Relaxed crystal structures

Hf7TcO16 (Fm-3m), relaxed in r2SCAN0:
{"group": "Fm-3m", "cell": {"a": 10.024}, "sites": [["Hf", "4a", 0, 0, 0], ["Hf", "24d", 0, 0.25, 0.25], ["Tc", "4b", 0.5, 0.5, 0.5], ["O", "32f", 0.1256, 0.1256, 0.1256], ["O", "32f", 0.3773, 0.3773, 0.3773]]}

ThHf7O16 (Fm-3m), relaxed in r2SCAN0:
{"group": "Fm-3m", "cell": {"a": 10.219}, "sites": [["Th", "4a", 0, 0, 0], ["Hf", "4b", 0.5, 0.5, 0.5], ["Hf", "24d", 0, 0.25, 0.25], ["O", "32f", 0.1312, 0.1312, 0.1312], ["O", "32f", 0.3763, 0.3763, 0.3763]]}

Hf7OsO16 (Fm-3m), relaxed in r2SCAN0:
{"group": "Fm-3m", "cell": {"a": 10.021}, "sites": [["Hf", "4a", 0, 0, 0], ["Hf", "24d", 0, 0.25, 0.25], ["Os", "4b", 0.5, 0.5, 0.5], ["O", "32f", 0.1258, 0.1258, 0.1258], ["O", "32f", 0.3777, 0.3777, 0.3777]]}

Hf7OsO16 (Fm-3m), relaxed in r2SCAN:
{"group": "Fm-3m", "cell": {"a": 10.069}, "sites": [["Hf", "4a", 0, 0, 0], ["Hf", "24d", 0, 0.25, 0.25], ["Os", "4b", 0.5, 0.5, 0.5], ["O", "32f", 0.1258, 0.1258, 0.1258], ["O", "32f", 0.3774, 0.3774, 0.3774]]}

Hf7WO16 (Fm-3m), relaxed in r2SCAN:
{"group": "Fm-3m", "cell": {"a": 10.089}, "sites": [["Hf", "4a", 0, 0, 0], ["Hf", "24d", 0, 0.25, 0.25], ["W", "4b", 0.5, 0.5, 0.5], ["O", "32f", 0.1254, 0.1254, 0.1254], ["O", "32f", 0.3764, 0.3764, 0.3764]]}

ScHf7O16 (Fm-3m), relaxed in r2SCAN:
{"group": "Fm-3m", "cell": {"a": 10.12}, "sites": [["Sc", "4a", 0, 0, 0], ["Hf", "4b", 0.5, 0.5, 0.5], ["Hf", "24d", 0, 0.25, 0.25], ["O", "32f", 0.127, 0.127, 0.127], ["O", "32f", 0.3759, 0.3759, 0.3759]]}

CeHf7O16 (Fm-3m), relaxed in r2SCAN0:
{"group": "Fm-3m", "cell": {"a": 10.165}, "sites": [["Ce", "4a", 0, 0, 0], ["Hf", "4b", 0.5, 0.5, 0.5], ["Hf", "24d", 0, 0.25, 0.25], ["O", "32f", 0.1292, 0.1292, 0.1292], ["O", "32f", 0.3759, 0.3759, 0.3759]]}

LuHf7O16 (Fm-3m), relaxed in r2SCAN0:
{"group": "Fm-3m", "cell": {"a": 10.13}, "sites": [["Lu", "4a", 0, 0, 0], ["Hf", "4b", 0.5, 0.5, 0.5], ["Hf", "24d", 0, 0.25, 0.25], ["O", "32f", 0.1293, 0.1293, 0.1293], ["O", "32f", 0.3764, 0.3764, 0.3764]]}

MoO2 (P21/c), no spin, relaxed in r2SCAN0:
{"group": "P2_1/c", "cell": {"a": 5.487, "b": 4.869, "c": 5.605, "beta": 120.99}, "sites": [["Mo", "4e", 0.2261, 0.9897, 0.0187], ["O", "4e", 0.1157, 0.2139, 0.2415], ["O", "4e", 0.3855, 0.6948, 0.2944]]}
